Relaxed structures: Pna21 MgSiN2(010) on R-3c GaF3(01-12)

1 cell of MgSiN2(010) on 1 of GaF3(01-12), with [001] along [2-1-10]; the film is strained by −1.1% and −2.9% in the plane and +1.8% along its normal. The learned potential PET-MAD placed the film on the substrate, for up to three pairs of terminations. DFT then relaxed up to 6 Å on each side of the interface, with the rest of the substrate held and the rest of the film rigid, and the same atoms of each slab alone.

The strained slab of Pna21 MgSiN2(010) alone (12 Mg, 24 N and 12 Si atoms), relaxed in r2SCAN+rVV10:
48
Lattice="4.8291 0 0 0 5.2051 0 0 0 32" pbc="T T F"
N 1.736 2.441 6.78
Mg 4.52 2.531 6.916
N 3.86 0.583 7.175
Si 2.245 0.969 7.281
N 1.436 0.079 8.456
Mg 2.076 3.389 8.568
Si 4.549 5.165 8.619
N 4.152 3.481 8.806
N 4.142 0.881 10.059
Si 4.569 2.573 10.242
Mg 2.061 0.758 10.309
N 1.453 2.702 10.444
N 3.865 3.18 11.698
Si 2.153 3.302 11.898
Mg 4.479 5.124 11.886
N 1.731 4.989 12.106
N 1.731 2.388 13.334
Si 2.153 0.703 13.536
Mg 4.481 2.528 13.555
N 3.865 0.582 13.735
N 1.45 0.097 14.987
Mg 2.068 3.355 15.165
Si 4.566 5.179 15.185
N 4.144 3.496 15.385
N 4.145 0.892 16.615
Mg 2.068 0.752 16.834
Si 4.567 2.576 16.815
N 1.45 2.699 17.012
N 3.866 3.184 18.265
Mg 4.482 5.13 18.445
Si 2.154 3.305 18.463
N 1.731 4.989 18.665
N 1.731 2.388 19.893
Si 2.153 0.703 20.095
Mg 4.481 2.528 20.113
N 3.863 0.582 20.298
N 1.45 0.103 21.547
Mg 2.062 3.365 21.68
Si 4.569 5.181 21.75
N 4.144 3.49 21.936
N 4.158 0.883 23.185
Mg 2.079 0.79 23.419
Si 4.549 2.566 23.369
N 1.435 2.682 23.532
Si 2.243 3.572 24.705
N 3.859 3.183 24.816
Mg 4.523 5.133 25.071
N 1.737 5.04 25.208

The interface (36 F, 12 Ga, 12 Mg, 24 N and 12 Si atoms), relaxed in r2SCAN+rVV10:
96
Lattice="4.8291 0 0 0 5.2051 0 0 0 53.76" pbc="T T F"
F 1.796 4.509 6.876
F 3.488 2.786 8.094
F 4.035 0.238 8.152
Ga 2.459 4.38 8.485
Ga 4.826 1.753 8.824
F 1.561 0.807 9.09
F 0.973 3.287 9.1
F 3.027 4.224 10.349
F 4.108 1.61 10.509
F 1.517 2.462 11.715
F 0.891 5.069 11.709
Ga 0.007 1.45 12.232
Ga 2.425 4.059 12.155
F 3.293 0.453 12.672
F 3.95 3.056 12.672
F 0.657 1.268 13.957
F 1.757 3.871 13.957
F 3.293 2.083 15.242
F 3.95 4.686 15.242
Ga 0 1.087 15.723
Ga 2.415 3.69 15.723
F 1.536 0.091 16.204
F 0.879 2.693 16.204
F 4.172 0.906 17.489
F 3.072 3.508 17.489
F 1.536 1.721 18.774
F 0.879 4.324 18.774
Ga 0 0.725 19.255
Ga 2.415 3.327 19.255
F 3.95 2.331 19.735
F 3.293 4.934 19.735
F 0.657 0.543 21.02
F 1.757 3.146 21.02
F 3.293 1.359 22.305
F 3.95 3.961 22.305
Ga 0.001 0.363 22.745
Ga 2.424 2.961 22.82
F 0.881 1.958 23.228
F 1.531 4.575 23.232
F 4.117 0.177 24.486
F 3.034 2.815 24.627
F 0.81 3.448 25.575
F 1.608 0.935 25.654
Ga 0.098 5.116 26.117
Ga 2.281 2.571 26.422
F 4.038 1.555 26.708
F 3.413 4.187 26.886
F 1.084 4.648 27.596
N 1.832 2.199 28.261
Mg 2.565 0.225 28.514
Si 0.296 2.058 28.902
N 4.382 0.634 29.188
N 4.611 3.156 30.074
Mg 2.556 2.894 30.23
Si 0.198 4.819 30.376
N 1.915 4.864 30.488
N 4.335 0.121 31.86
Si 2.614 0.258 31.959
Mg 0.091 2.096 31.957
N 2.197 1.964 32.122
N 2.171 4.553 33.393
Si 2.597 2.868 33.586
Mg 0.111 4.673 33.656
N 4.309 2.739 33.796
N 1.894 2.254 35.047
Mg 2.512 0.307 35.225
Si 0.181 2.131 35.245
N 4.589 0.448 35.445
N 4.589 3.049 36.676
Mg 2.513 2.909 36.895
Si 0.182 4.733 36.875
N 1.895 4.856 37.072
N 4.31 0.136 38.325
Si 2.598 0.257 38.523
Mg 0.097 2.082 38.505
N 2.175 1.941 38.725
N 2.175 4.545 39.954
Si 2.597 2.86 40.155
Mg 0.096 4.685 40.174
N 4.309 2.739 40.354
N 1.894 2.254 41.606
Mg 2.512 0.307 41.785
Si 0.181 2.131 41.804
N 4.593 0.444 42.007
N 4.599 3.046 43.24
Mg 2.516 2.918 43.422
Si 0.184 4.735 43.44
N 1.899 4.867 43.623
N 4.313 0.141 44.895
Si 2.604 0.26 45.08
Mg 0.129 2.074 45.099
N 2.163 1.942 45.263
Si 2.798 3.006 46.433
N 2.138 4.556 46.483
Mg 0.126 4.659 46.777
N 4.328 2.737 46.933

The strained slab of Pna21 MgSiN2(010) alone (12 Mg, 24 N and 12 Si atoms), relaxed in r2SCAN+rVV10:
48
Lattice="4.8291 0 0 0 5.2051 0 0 0 32" pbc="T T F"
N 1.917 2.241 6.749
Mg 2.549 0.321 6.913
N 4.558 0.42 7.211
Si 0.388 1.972 7.255
N 4.584 3.034 8.434
Mg 2.548 2.906 8.582
Si 0.195 4.719 8.613
N 1.907 4.841 8.798
N 4.322 0.113 10.073
Si 2.606 0.246 10.254
Mg 0.105 2.061 10.273
N 2.19 1.939 10.452
N 2.181 4.539 11.692
Si 2.6 2.85 11.89
Mg 0.103 4.67 11.919
N 4.313 2.727 12.095
N 1.898 2.242 13.347
Mg 2.517 0.295 13.525
Si 0.186 2.119 13.545
N 4.593 0.436 13.745
N 4.593 3.037 14.975
Mg 2.517 2.897 15.194
Si 0.186 4.722 15.174
N 1.899 4.844 15.371
N 4.314 0.124 16.625
Si 2.602 0.246 16.823
Mg 0.101 2.071 16.804
N 2.179 1.929 17.025
N 2.179 4.533 18.253
Si 2.601 2.849 18.455
Mg 0.1 4.673 18.473
N 4.313 2.727 18.654
N 1.898 2.242 19.906
Mg 2.517 0.295 20.084
Si 0.186 2.119 20.104
N 4.597 0.432 20.306
N 4.604 3.034 21.539
Mg 2.52 2.906 21.722
Si 0.189 4.723 21.739
N 1.904 4.855 21.922
N 4.318 0.129 23.194
Si 2.608 0.248 23.38
Mg 0.133 2.062 23.398
N 2.168 1.93 23.562
Si 2.802 2.994 24.732
N 2.143 4.545 24.782
Mg 0.13 4.647 25.076
N 4.332 2.725 25.232
